Relaxed crystal structures

MnFeB (Fmmm), relaxed in revTPSS:
{"group": "Fmmm", "cell": {"a": 4.167, "b": 7.079, "c": 7.114}, "sites": [["Mn", "8h", 0, 0.1634, 0], ["Fe", "8i", 0, 0, 0.333], ["B", "8f", 0.25, 0.25, 0.25]]}
